Relaxed surfaces of RbLuCdTe3 (Cmcm)

Miller indices refer to the conventional cell with roughly a = 4.4 Å, b = 16.0 Å, c = 11.6 Å. A slab's termination, or an adsorbate's site, needn't be the most stable one. Unless it was free, the lattice is the bulk crystal's, which may come from another functional.

A (010) slab (4 Cd, 4 Lu, 4 Rb and 12 Te atoms), relaxed in r2SCAN+rVV10:
24
Lattice="4.4251 0 0 0 11.6244 0 0 0 31.8456" pbc="T T F"
Rb 0 2.906 8.332
Te 2.213 0.524 9.881
Te 2.213 5.288 9.881
Te 0 8.718 10.743
Cd 2.213 2.906 11.344
Lu 0 5.868 11.942
Lu 0 11.569 11.942
Cd 2.213 8.718 12.495
Te 0 2.906 13.072
Te 2.213 6.339 13.973
Te 2.213 11.097 13.973
Rb 0 8.718 15.869
Rb 2.213 2.906 15.977
Te 0 0.527 17.872
Te 0 5.285 17.872
Te 2.213 8.718 18.774
Cd 0 2.906 19.351
Lu 2.213 0.056 19.904
Lu 2.213 5.756 19.904
Cd 0 8.718 20.502
Te 2.213 2.906 21.102
Te 0 6.336 21.964
Te 0 11.101 21.964
Rb 2.213 8.718 23.514

A (130) slab (8 Cd, 8 Lu, 8 Rb and 24 Te atoms), relaxed in r2SCAN+rVV10 with the first 20 atoms held:
48
Lattice="10.4004 0 0 0 11.6244 0 0 0 28.7001" pbc="T T F"
Te 1.065 2.906 11.931
Te 4.921 0.513 12.254
Te 4.921 5.299 12.254
Lu 1.928 0 12.647
Lu 1.928 5.812 12.647
Te 9.335 6.325 13.039
Te 9.335 11.111 13.039
Te 2.791 8.718 13.362
Rb 6.448 8.718 13.52
Cd 0.017 8.718 13.937
Cd 1.014 2.906 14.763
Rb 4.984 2.906 15.18
Te 8.641 2.906 15.338
Te 2.097 0.513 15.661
Te 2.097 5.299 15.661
Lu 9.504 0 16.053
Lu 9.504 5.812 16.053
Te 6.51 6.325 16.446
Te 6.51 11.111 16.446
Te 10.367 8.718 16.769
Cd 6.629 2.906 8.208
Rb 0.117 2.906 8.365
Te 3.824 2.906 8.413
Te 7.586 0.438 8.631
Te 7.586 5.374 8.631
Lu 4.766 5.826 9.419
Lu 4.766 11.611 9.419
Te 5.493 8.718 9.544
Te 1.768 6.285 9.633
Te 1.768 11.151 9.633
Rb 9.214 8.718 9.829
Cd 2.832 8.718 10.466
Cd 3.816 2.906 11.255
Rb 7.836 2.906 11.764
Rb 3.595 8.718 16.936
Cd 7.616 8.718 17.445
Cd 8.6 2.906 18.234
Rb 2.218 2.906 18.871
Te 9.663 0.473 19.067
Te 9.663 5.339 19.067
Te 5.939 2.906 19.156
Lu 6.666 0.013 19.282
Lu 6.666 5.799 19.282
Te 3.846 6.25 20.069
Te 3.846 11.186 20.069
Rb 0.915 8.718 20.335
Te 7.608 8.718 20.287
Cd 4.803 8.718 20.492

A (011) slab (6 Cd, 6 Lu, 6 Rb and 18 Te atoms), relaxed in r2SCAN+rVV10:
36
Lattice="4.4251 0 0 0 19.788 0 0 0 30.7718" pbc="T T F"
Cd 0 0.783 8.216
Te 2.213 2.27 8.802
Te 0 18.023 9.128
Te 2.213 7.655 9.872
Rb 0 4.577 10.69
Lu 2.213 19.463 10.691
Rb 0 14.34 10.824
Lu 0 9.571 10.892
Te 2.213 11.52 11.065
Te 0 1.042 12.339
Te 2.213 16.828 12.392
Cd 2.213 7.328 12.62
Cd 0 18.274 13.406
Te 2.213 4.796 13.748
Te 0 8.754 13.757
Te 0 14.069 14.598
Rb 2.213 11.179 15.287
Lu 0 6.13 15.386
Lu 2.213 16.024 15.386
Rb 2.213 1.082 15.485
Te 0 17.98 16.173
Te 0 3.507 17.015
Te 2.213 7.465 17.024
Cd 0 13.775 17.365
Cd 2.213 4.933 18.152
Te 0 11.219 18.433
Te 2.213 15.221 18.38
Te 2.213 0.74 19.707
Lu 0 2.69 19.879
Rb 0 17.709 19.948
Rb 0 7.684 20.082
Lu 2.213 12.586 20.081
Te 2.213 4.606 20.9
Te 0 14.026 21.644
Te 2.213 9.991 21.969
Cd 0 11.478 22.555

A (041) slab (6 Cd, 6 Lu, 6 Rb and 18 Te atoms), relaxed in r2SCAN+rVV10 with the first 19 atoms held:
36
Lattice="4.4251 0 0 2.2126 24.589 0 0 0 30.2792" pbc="T T F"
Te 2.213 0.873 12.532
Te 2.213 15.7 12.536
Lu 2.213 18.813 12.649
Te 4.425 12.163 12.767
Te 2.213 21.925 12.763
Rb 4.425 3.759 13.564
Cd 4.425 16.276 14.208
Te 4.425 7.638 14.325
Lu 2.213 13.317 14.542
Te 4.425 18.996 14.759
Cd 4.425 10.358 14.876
Rb 4.425 22.875 15.52
Te 2.213 4.709 16.321
Te 4.425 14.471 16.317
Lu 2.213 7.822 16.435
Te 2.213 10.935 16.548
Te 4.425 1.172 16.552
Rb 2.213 17.357 17.349
Cd 4.425 5.285 17.993
Rb 2.213 20.553 8.262
Te 4.425 23.377 9.017
Te 4.425 18.734 10.471
Lu 2.213 24.261 11.039
Cd 4.425 21.439 11.079
Rb 2.213 9.471 12.067
Te 2.213 21.222 18.007
Lu 2.213 2.184 18.368
Te 4.425 8.022 18.524
Cd 2.213 23.916 18.708
Te 4.425 3.489 20.098
Te 4.425 18.103 20.132
Lu 4.425 21.365 20.169
Te 4.425 24.524 20.354
Rb 2.213 6.232 20.866
Cd 2.213 19.005 21.45
Te 2.213 21.581 22.239
